Relaxed structures: P63mc ZnO(11-20) on P-3m1 Ba5Nb4O15(0001)

2 cells of ZnO(11-20) on 2 of Ba5Nb4O15(0001), with [1-100] along [11-20]; the film is strained by +3.4% and −3.6% in the plane and −0.1% along its normal. The learned potential PET-MAD placed the film on the substrate, for up to three pairs of terminations. DFT then relaxed up to 6 Å on each side of the interface, with the rest of the substrate held and the rest of the film rigid, and the same atoms of each slab alone.

The interface (20 Ba, 16 Nb, 116 O and 56 Zn atoms), relaxed in r2SCAN+rVV10:
208
Lattice="5.789 0 0 0 10.0268 0 0 0 57.6" pbc="T T F"
Ba 0.001 3.347 6.537
Ba 2.896 8.36 6.537
O 1.411 0.825 6.793
O 4.366 0.81 6.796
O 2.9 3.378 6.797
O 1.471 5.823 6.796
O 4.306 5.839 6.793
O 0.005 8.391 6.797
Nb 0 0.001 7.611
Nb 2.894 5.015 7.611
Ba 2.894 1.672 8.853
Ba 5.788 6.685 8.853
O 5.787 1.716 9.106
O 1.411 4.155 9.107
O 4.381 4.158 9.104
O 2.893 6.729 9.106
O 1.487 9.171 9.104
O 4.305 9.168 9.107
Nb 0 3.344 10.151
Nb 2.895 8.357 10.151
Ba 0 0 11.383
O 2.894 0 11.383
O 1.447 2.507 11.383
O 4.342 2.507 11.383
O 0 5.013 11.383
Ba 2.894 5.013 11.383
O 1.447 7.52 11.383
O 4.342 7.52 11.383
Nb 2.894 1.671 12.621
Nb 0 6.685 12.621
O 1.469 0.848 13.644
O 4.32 0.848 13.644
O 2.894 3.317 13.644
O 1.426 5.861 13.644
O 4.363 5.861 13.644
O 0 8.331 13.644
Ba 0 3.342 13.839
Ba 2.894 8.356 13.839
Nb 0 0 15.116
Nb 2.894 5.013 15.116
O 0 1.647 15.943
O 1.468 4.19 15.943
O 4.321 4.19 15.943
O 2.894 6.66 15.943
O 1.426 9.204 15.943
O 4.363 9.204 15.943
Ba 2.894 1.671 16.421
Ba 0 6.685 16.421
Ba 0 3.342 18.097
Ba 2.894 8.356 18.097
O 1.426 0.823 18.575
O 4.363 0.823 18.575
O 2.894 3.367 18.575
O 1.468 5.837 18.575
O 4.321 5.837 18.575
O 0 8.38 18.575
Nb 0 0 19.402
Nb 2.894 5.013 19.402
Ba 2.894 1.671 20.679
Ba 0 6.685 20.679
O 0 1.696 20.874
O 1.426 4.165 20.874
O 4.363 4.165 20.874
O 2.894 6.709 20.874
O 1.469 9.179 20.874
O 4.32 9.179 20.874
Nb 0 3.342 21.897
Nb 2.894 8.356 21.897
Ba 0 0 23.135
O 2.894 0 23.135
O 1.447 2.507 23.135
O 4.342 2.507 23.135
O 0 5.013 23.135
Ba 2.894 5.013 23.135
O 1.447 7.52 23.135
O 4.342 7.52 23.135
Nb 2.878 1.66 24.363
Nb 0.015 6.689 24.371
O 1.43 0.877 25.328
O 4.262 0.794 25.443
O 2.928 3.305 25.414
O 1.462 5.905 25.373
O 5.765 8.323 25.4
O 4.393 5.868 25.475
Ba 5.762 3.332 25.611
Ba 2.918 8.34 25.646
Nb 2.888 5.013 26.891
Nb 0.001 10.023 26.883
O 1.537 9.326 27.53
O 0.026 1.641 27.626
O 1.402 4.242 27.559
O 4.225 4.156 27.872
O 2.784 6.597 27.858
Ba 2.814 1.723 27.975
O 4.548 9.085 27.955
Ba 0.063 6.687 28.082
Zn 4.245 4.106 29.981
Zn 4.198 9.227 29.959
O 4.501 6.016 30.126
Zn 2.764 6.777 30.082
O 4.239 1.114 30.171
O 2.469 3.37 30.199
O 2.388 8.613 30.171
Zn 2.66 1.668 30.998
O 1.519 6.114 31.545
O 5.308 3.589 31.607
Zn 1.4 4.159 31.594
O 5.232 8.592 31.578
Zn 5.323 1.622 31.686
Zn 5.392 6.619 31.723
Zn 1.36 9.025 31.704
O 1.295 0.959 32.02
Zn 4.298 4.092 33.238
Zn 4.261 9.113 33.227
O 4.221 1.082 33.3
O 2.377 3.594 33.299
O 4.331 6.067 33.285
Zn 2.426 6.578 33.265
O 2.383 8.542 33.341
Zn 2.361 1.637 33.572
Zn 5.23 1.594 34.91
O 5.264 3.574 34.894
Zn 1.368 4.125 34.917
O 1.386 6.094 34.885
Zn 5.265 6.612 34.92
O 5.238 8.59 34.881
Zn 1.357 9.06 34.916
O 1.299 1.013 35.026
O 4.264 1.06 36.529
Zn 2.365 1.587 36.529
O 2.374 3.568 36.531
Zn 4.27 4.093 36.531
O 4.264 6.074 36.529
Zn 2.365 6.6 36.529
O 2.374 8.581 36.531
Zn 4.27 9.106 36.531
O 1.37 1.06 38.143
Zn 5.26 1.587 38.144
O 5.269 3.568 38.145
Zn 1.375 4.093 38.145
O 1.37 6.074 38.143
Zn 5.26 6.6 38.144
O 5.269 8.581 38.145
Zn 1.375 9.106 38.145
O 4.264 1.06 39.758
Zn 2.365 1.587 39.758
O 2.374 3.568 39.76
Zn 4.27 4.093 39.76
O 4.264 6.074 39.758
Zn 2.365 6.6 39.758
O 2.374 8.581 39.76
Zn 4.27 9.106 39.76
O 1.37 1.06 41.372
Zn 5.26 1.587 41.373
O 5.269 3.568 41.375
Zn 1.375 4.093 41.375
O 1.37 6.074 41.372
Zn 5.26 6.6 41.373
O 5.269 8.581 41.375
Zn 1.375 9.106 41.375
O 4.264 1.06 42.987
Zn 2.365 1.587 42.987
O 2.374 3.568 42.989
Zn 4.27 4.093 42.989
O 4.264 6.074 42.987
Zn 2.365 6.6 42.987
O 2.374 8.581 42.989
Zn 4.27 9.106 42.989
O 1.37 1.06 44.602
Zn 5.26 1.587 44.602
O 5.269 3.568 44.604
Zn 1.375 4.093 44.604
O 1.37 6.074 44.602
Zn 5.26 6.6 44.602
O 5.269 8.581 44.604
Zn 1.375 9.106 44.604
O 4.264 1.06 46.216
Zn 2.365 1.587 46.217
O 2.374 3.568 46.218
Zn 4.27 4.093 46.218
O 4.264 6.074 46.216
Zn 2.365 6.6 46.217
O 2.374 8.581 46.218
Zn 4.27 9.106 46.218
O 1.382 1.068 47.836
Zn 5.277 1.596 47.801
O 5.256 3.576 47.837
Zn 1.362 4.102 47.804
O 1.382 6.082 47.836
Zn 5.277 6.61 47.801
O 5.256 8.59 47.837
Zn 1.362 9.116 47.804
O 4.279 1.055 49.426
O 2.359 3.563 49.43
O 4.279 6.069 49.426
O 2.359 8.577 49.43
Zn 2.398 1.59 49.488
Zn 4.241 4.096 49.488
Zn 2.398 6.603 49.488
Zn 4.241 9.11 49.488
Zn 5.475 1.706 50.796
Zn 1.167 4.213 50.805
Zn 5.475 6.72 50.796
Zn 1.167 9.227 50.805
O 1.412 1.037 51.053
O 5.228 3.543 51.052
O 1.412 6.05 51.053
O 5.228 8.556 51.052

The strained slab of P63mc ZnO(11-20) alone (56 O and 56 Zn atoms), relaxed in r2SCAN+rVV10:
112
Lattice="5.789 0 0 0 10.0268 0 0 0 34.56" pbc="T T F"
O 4.299 1.025 6.798
O 2.329 3.532 6.796
O 4.299 6.038 6.798
O 2.329 8.547 6.797
Zn 4.058 4.199 7.05
Zn 2.573 1.695 7.052
Zn 2.573 6.709 7.052
Zn 4.058 9.213 7.05
O 1.379 1.043 8.425
Zn 5.286 1.577 8.362
O 5.251 3.55 8.424
Zn 1.344 4.083 8.363
O 1.379 6.057 8.425
Zn 5.286 6.59 8.362
O 5.251 8.563 8.424
Zn 1.344 9.097 8.363
O 4.27 1.054 10.012
O 2.36 3.561 10.012
O 4.27 6.067 10.012
O 2.36 8.575 10.012
Zn 2.375 1.581 10.05
Zn 4.255 4.087 10.051
Zn 2.376 6.594 10.05
Zn 4.255 9.1 10.051
O 1.361 1.046 11.638
Zn 5.258 1.572 11.626
O 5.269 3.553 11.639
Zn 1.372 4.078 11.627
O 1.361 6.059 11.638
Zn 5.257 6.586 11.626
O 5.268 8.567 11.639
Zn 1.372 9.092 11.628
O 4.26 1.048 13.239
Zn 2.361 1.574 13.24
O 2.37 3.555 13.242
Zn 4.265 4.08 13.242
O 4.26 6.061 13.239
Zn 2.361 6.587 13.24
O 2.37 8.569 13.242
Zn 4.265 9.094 13.242
O 1.366 1.048 14.854
Zn 5.255 1.574 14.854
O 5.264 3.555 14.856
Zn 1.371 4.08 14.856
O 1.366 6.061 14.854
Zn 5.255 6.587 14.854
O 5.264 8.569 14.856
Zn 1.371 9.094 14.856
O 4.26 1.048 16.468
Zn 2.361 1.574 16.469
O 2.37 3.555 16.471
Zn 4.265 4.08 16.471
O 4.26 6.061 16.468
Zn 2.361 6.587 16.469
O 2.37 8.569 16.471
Zn 4.265 9.094 16.471
O 1.366 1.048 18.083
Zn 5.255 1.574 18.084
O 5.264 3.555 18.085
Zn 1.371 4.08 18.085
O 1.366 6.061 18.083
Zn 5.255 6.587 18.084
O 5.264 8.569 18.085
Zn 1.371 9.094 18.085
O 4.26 1.048 19.698
Zn 2.361 1.574 19.698
O 2.37 3.555 19.7
Zn 4.265 4.08 19.7
O 4.26 6.061 19.698
Zn 2.361 6.587 19.698
O 2.37 8.569 19.7
Zn 4.265 9.094 19.7
O 1.366 1.048 21.312
Zn 5.255 1.574 21.313
O 5.264 3.555 21.315
Zn 1.371 4.08 21.315
O 1.366 6.061 21.312
Zn 5.255 6.587 21.313
O 5.264 8.569 21.315
Zn 1.371 9.094 21.315
O 4.26 1.048 22.927
Zn 2.361 1.574 22.927
O 2.37 3.555 22.929
Zn 4.265 4.08 22.929
O 4.26 6.061 22.927
Zn 2.361 6.587 22.927
O 2.37 8.569 22.929
Zn 4.265 9.094 22.929
O 1.377 1.056 24.547
Zn 5.272 1.584 24.512
O 5.252 3.564 24.548
Zn 1.357 4.09 24.515
O 1.377 6.069 24.547
Zn 5.272 6.597 24.512
O 5.252 8.577 24.548
Zn 1.357 9.103 24.515
O 4.274 1.043 26.137
O 2.354 3.551 26.14
O 4.274 6.056 26.137
O 2.354 8.564 26.14
Zn 2.393 1.577 26.198
Zn 4.236 4.083 26.199
Zn 2.393 6.591 26.198
Zn 4.236 9.097 26.199
Zn 5.47 1.694 27.507
Zn 1.163 4.2 27.516
Zn 5.47 6.707 27.507
Zn 1.163 9.214 27.516
O 1.407 1.024 27.764
O 5.224 3.53 27.763
O 1.407 6.037 27.764
O 5.224 8.543 27.763
